Relaxed structures: F-43m InAs(110) on I-42d CdGeAs2(101)

3 cells of InAs(110) on 2 of CdGeAs2(101), with [001] along [010]; the film is strained by −1.3% and −2.1% in the plane and +1.5% along its normal. The learned potential PET-MAD placed the film on the substrate, for up to three pairs of terminations. DFT then relaxed up to 6 Å on each side of the interface, with the rest of the substrate held and the rest of the film rigid, and the same atoms of each slab alone.

The interface (73 As, 20 Cd, 20 Ge and 33 In atoms), relaxed in r2SCAN+rVV10:
146
Lattice="5.96 0 0 0 12.7451 0 0 0 64" pbc="T T F"
As 0.977 7.256 7.064
Cd 2.906 5.736 7.544
Cd 2.511 8.999 8.336
As 1.268 11.304 8.591
As 4.722 4.447 8.749
Ge 0.043 6.516 9.185
As 1.612 2.264 9.555
Ge 2.651 0.144 9.742
As 4.61 8.47 9.858
Ge 3.029 4.044 10.51
Ge 5.907 10.433 10.472
As 1.523 5.924 11.058
As 4.539 12.382 11.086
Cd 0.113 1.718 11.731
Cd 2.962 7.969 11.851
As 4.316 3.532 12.503
As 1.303 9.923 12.464
Cd 0 5.48 13.138
Cd 2.98 11.852 13.138
As 1.49 1.129 13.948
As 4.47 7.501 13.948
Ge 2.98 2.99 14.455
Ge 0 9.363 14.455
As 1.661 4.932 15.114
As 4.641 11.304 15.114
Ge 0 0.501 15.772
Ge 2.98 6.873 15.772
As 4.47 2.362 16.28
As 1.49 8.735 16.28
Cd 0 4.384 17.089
Cd 2.98 10.756 17.089
As 4.299 6.325 17.748
As 1.319 12.698 17.748
Cd 2.98 1.894 18.407
Cd 0 8.267 18.407
As 1.49 3.916 19.216
As 4.47 10.288 19.216
Ge 2.98 5.777 19.724
Ge 0 12.15 19.724
As 4.641 1.346 20.382
As 1.661 7.719 20.382
Ge 0 3.288 21.041
Ge 2.98 9.66 21.041
As 4.47 5.149 21.548
As 1.49 11.522 21.548
Cd 2.98 0.798 22.358
Cd 0 7.171 22.358
As 1.319 2.74 23.016
As 4.299 9.112 23.016
Cd 2.98 4.681 23.675
Cd 0 11.054 23.675
As 4.47 0.33 24.484
As 1.49 6.703 24.484
Ge 0 2.192 24.992
Ge 2.98 8.564 24.992
As 4.641 4.133 25.65
As 1.661 10.506 25.65
Ge 0 6.075 26.309
Ge 2.98 12.448 26.309
As 1.49 1.564 26.816
As 4.47 7.937 26.816
Cd 2.98 3.585 27.626
Cd 0 9.958 27.626
As 1.381 5.645 28.197
As 4.248 11.804 28.342
Cd 0.013 0.939 28.867
Cd 3.085 7.487 29.156
As 4.634 3.084 29.521
As 1.426 9.439 29.96
Ge 0.043 5.033 30.088
Ge 2.954 11.3 30.387
As 1.686 0.577 30.837
Ge 2.996 2.612 31.232
As 4.593 6.685 31.379
As 1.896 4.742 31.606
Ge 0.022 8.727 31.904
As 4.482 10.736 32.319
Cd 5.896 0.203 32.758
As 4.372 2.295 33.131
Cd 5.616 4.553 33.082
As 1.233 8.58 34.322
In 2.911 10.646 34.551
As 1.347 12.707 34.923
In 2.739 2.142 35.104
In 2.535 6.417 35.078
As 1.19 4.258 35.16
In 5.874 8.584 36.782
As 4.238 10.598 36.876
As 4.313 6.477 36.999
In 5.825 12.685 37.05
As 4.307 2.084 37.194
In 5.718 4.261 37.286
As 1.245 8.524 39.115
In 2.834 6.465 39.213
In 2.867 10.577 39.168
As 1.303 12.679 39.246
In 2.773 2.082 39.279
As 1.369 4.294 39.32
In 5.804 0.004 41.408
As 4.285 2.128 41.408
In 5.804 4.252 41.408
As 4.285 6.377 41.408
In 5.804 8.501 41.408
As 4.285 10.625 41.408
As 1.305 0.004 43.592
In 2.824 2.128 43.592
As 1.305 4.252 43.592
In 2.824 6.376 43.592
As 1.305 8.501 43.592
In 2.824 10.625 43.592
In 5.804 0.004 45.776
As 4.285 2.128 45.776
In 5.804 4.252 45.776
As 4.285 6.377 45.776
In 5.804 8.501 45.776
As 4.285 10.625 45.776
As 1.305 0.004 47.96
In 2.824 2.128 47.96
As 1.305 4.252 47.96
In 2.824 6.376 47.96
As 1.305 8.501 47.96
In 2.824 10.625 47.96
In 5.804 0.004 50.144
As 4.285 2.128 50.144
In 5.804 4.252 50.144
As 4.285 6.377 50.144
In 5.804 8.501 50.144
As 4.285 10.625 50.144
In 2.799 2.132 52.29
In 2.799 6.381 52.29
In 2.799 10.629 52.29
As 1.272 0.008 52.351
As 1.272 4.257 52.351
As 1.272 8.505 52.351
As 4.292 2.137 54.471
As 4.292 6.386 54.471
As 4.292 10.634 54.471
In 5.814 0.013 54.596
In 5.814 4.261 54.596
In 5.814 8.509 54.596
In 2.377 2.137 56.217
In 2.377 6.385 56.217
In 2.377 10.634 56.217
As 1.077 0.012 56.958
As 1.077 4.261 56.958
As 1.077 8.509 56.958

The strained slab of F-43m InAs(110) alone (33 As and 33 In atoms), relaxed in r2SCAN+rVV10:
66
Lattice="5.96 0 0 0 12.7451 0 0 0 35.84" pbc="T T F"
As 1.074 4.236 6.737
As 1.074 8.484 6.737
As 1.075 12.732 6.738
In 2.374 2.115 7.476
In 2.374 6.362 7.475
In 2.374 10.61 7.476
In 5.811 4.233 9.096
In 5.811 8.482 9.097
In 5.812 12.73 9.097
As 4.286 2.109 9.225
As 4.285 6.357 9.225
As 4.285 10.606 9.225
As 1.267 4.237 11.345
As 1.267 8.485 11.346
As 1.267 12.734 11.346
In 2.796 2.112 11.405
In 2.796 6.361 11.405
In 2.796 10.609 11.405
As 4.279 2.111 13.553
In 5.798 4.235 13.553
As 4.279 6.359 13.553
In 5.798 8.483 13.553
As 4.279 10.608 13.553
In 5.798 12.732 13.553
In 2.818 2.111 15.737
As 1.3 4.235 15.737
In 2.818 6.359 15.737
As 1.3 8.484 15.737
In 2.818 10.608 15.737
As 1.3 12.732 15.737
As 4.279 2.111 17.921
In 5.798 4.235 17.921
As 4.279 6.359 17.921
In 5.798 8.483 17.921
As 4.279 10.608 17.921
In 5.798 12.732 17.921
In 2.818 2.111 20.105
As 1.3 4.235 20.105
In 2.818 6.359 20.105
As 1.3 8.484 20.105
In 2.818 10.608 20.105
As 1.3 12.732 20.105
As 4.279 2.111 22.289
In 5.798 4.235 22.289
As 4.279 6.359 22.289
In 5.798 8.483 22.289
As 4.279 10.608 22.289
In 5.798 12.732 22.289
In 2.794 2.115 24.435
In 2.794 6.364 24.435
In 2.794 10.612 24.435
As 1.266 4.24 24.496
As 1.266 8.488 24.496
As 1.266 12.736 24.496
As 4.286 2.12 26.616
As 4.286 6.368 26.616
As 4.286 10.617 26.616
In 5.809 4.244 26.741
In 5.809 8.492 26.741
In 5.809 12.741 26.741
In 2.372 2.12 28.362
In 2.372 6.368 28.362
In 2.372 10.617 28.362
As 1.071 4.244 29.103
As 1.071 8.492 29.103
As 1.071 12.74 29.103
